Relaxed structures: Ibam SiSe2(110) on F-43m ZnS(110)

3 cells of SiSe2(110) on 5 of ZnS(110), with [1-11] along [1-1-2]; the film is strained by +3.6% and −1.2% in the plane and −0.1% along its normal. The learned potential PET-MAD placed the film on the substrate, for up to three pairs of terminations. DFT then relaxed up to 6 Å on each side of the interface, with the rest of the substrate held and the rest of the film rigid, and the same atoms of each slab alone.

The strained slab of Ibam SiSe2(110) alone (48 Se and 24 Si atoms), relaxed in r2SCAN+rVV10:
72
Lattice="3.7975 5.3705 0 -11.3925 10.7409 0 0 0 32" pbc="T T F"
Se 0.314 4.167 6.658
Se -8.548 9.537 6.657
Se -2.218 9.538 6.658
Se -5.488 7.704 7.965
Se 0.842 7.704 7.965
Se -8.02 13.074 7.964
Si 1.205 2.943 8.365
Si -0.043 5.631 8.372
Si -7.656 8.314 8.366
Si -1.326 8.314 8.366
Si -8.904 11.001 8.372
Si -2.575 11.001 8.372
Se 0.312 0.867 8.738
Se -2.219 6.238 8.738
Se -4.751 11.609 8.738
Se 0.852 4.407 10.088
Se -8.009 9.778 10.088
Se -1.679 9.778 10.088
Se -2.218 2.236 11.741
Se -4.749 7.606 11.741
Se -7.281 12.977 11.741
Se -1.669 5.798 12.987
Se -10.53 11.168 12.987
Se -4.201 11.168 12.987
Si -2.538 3.729 13.449
Si -5.069 9.099 13.449
Si -7.601 14.47 13.449
Si -3.822 6.406 13.455
Si 2.507 6.406 13.455
Si -6.354 11.776 13.455
Se 1.639 4.336 13.915
Se -7.222 9.706 13.915
Se -0.893 9.706 13.915
Se -1.61 2.528 15.163
Se -4.141 7.898 15.163
Se -6.673 13.268 15.163
Se -1.252 6.104 16.833
Se -10.113 11.475 16.833
Se -3.784 11.475 16.833
Se -4.501 4.296 18.079
Se 1.828 4.296 18.079
Se -7.033 9.666 18.079
Si 0.959 2.227 18.541
Si -0.325 4.904 18.547
Si -7.902 7.597 18.541
Si -1.572 7.597 18.541
Si -9.186 10.274 18.547
Si -2.857 10.274 18.547
Se -1.194 2.834 19.008
Se -3.725 8.204 19.008
Se -6.257 13.575 19.008
Se -0.644 6.396 20.255
Se -9.505 11.766 20.255
Se -3.176 11.766 20.255
Se -3.697 4.227 21.921
Se 2.632 4.227 21.921
Se -6.229 9.598 21.921
Se -0.637 2.388 23.285
Se -3.169 7.759 23.285
Se -5.701 13.129 23.285
Si -2.816 2.998 23.633
Si -4.068 5.687 23.642
Si 2.261 5.687 23.642
Si -5.348 8.368 23.633
Si -6.6 11.057 23.642
Si -7.88 13.739 23.633
Se -6.237 6.297 24.02
Se 0.092 6.297 24.02
Se -8.769 11.667 24.02
Se -3.184 4.457 25.349
Se 3.145 4.457 25.349
Se -5.716 9.827 25.349
